Relaxed point defects in CdSe (P63mc)

Each is one defect in a periodic cell, named by the atoms that it adds and removes. Nearby atoms may have rearranged, and its site needn't be the most stable one. Unless it was free, the lattice is the bulk crystal's, which may come from another functional.

One interstitial Cu atom (Cd24CuSe24), relaxed in r2SCAN+rVV10 with the lattice free:
49
Lattice="4.3271 7.4947 0 4.3271 -7.4947 0 0 0 -21.2761" pbc="T T T"
Se 4.35 -5.002 -18.67
Se 2.186 -1.255 -18.67
Se 4.35 2.492 -18.67
Se 6.513 -1.255 -18.643
Cd 4.345 -2.507 -17.813
Cd 2.186 1.243 -17.835
Cd 6.513 1.249 -17.813
Cd 4.355 4.988 -17.813
Cu 2.186 -3.753 -15.139
Se 4.323 -2.52 -15.127
Se 2.186 1.243 -15.15
Se 6.513 1.275 -15.127
Se 4.377 4.975 -15.127
Cd 4.432 -5.05 -14.11
Cd 6.513 -1.255 -14.117
Cd 2.186 -1.16 -14.11
Cd 4.268 2.445 -14.11
Se 4.358 -5.007 -11.493
Se 6.513 -1.255 -11.482
Se 2.186 -1.245 -11.493
Se 4.342 2.488 -11.493
Cd 4.348 -2.505 -10.602
Cd 2.186 1.243 -10.566
Cd 6.513 1.246 -10.602
Cd 4.352 4.989 -10.602
Se 4.347 -2.506 -7.964
Se 6.513 1.246 -7.964
Se 4.352 4.989 -7.964
Se 2.186 1.243 -7.937
Cd 4.345 -4.999 -7.071
Cd 2.186 -1.261 -7.071
Cd 6.513 -1.255 -7.089
Cd 4.355 2.495 -7.071
Se 4.347 -5.001 -4.428
Se 2.186 -1.258 -4.428
Se 6.513 -1.255 -4.442
Se 4.353 2.494 -4.428
Cd 4.354 -2.502 -3.56
Cd 2.186 1.243 -3.57
Cd 6.513 1.238 -3.56
Cd 4.346 4.993 -3.56
Se 4.354 -2.502 -0.907
Se 2.186 1.243 -0.916
Se 6.513 1.239 -0.907
Se 4.346 4.993 -0.907
Cd 4.35 -5.003 -0.058
Cd 2.186 -1.254 -0.058
Cd 4.349 2.492 -0.058
Cd 6.513 -1.255 -0.032
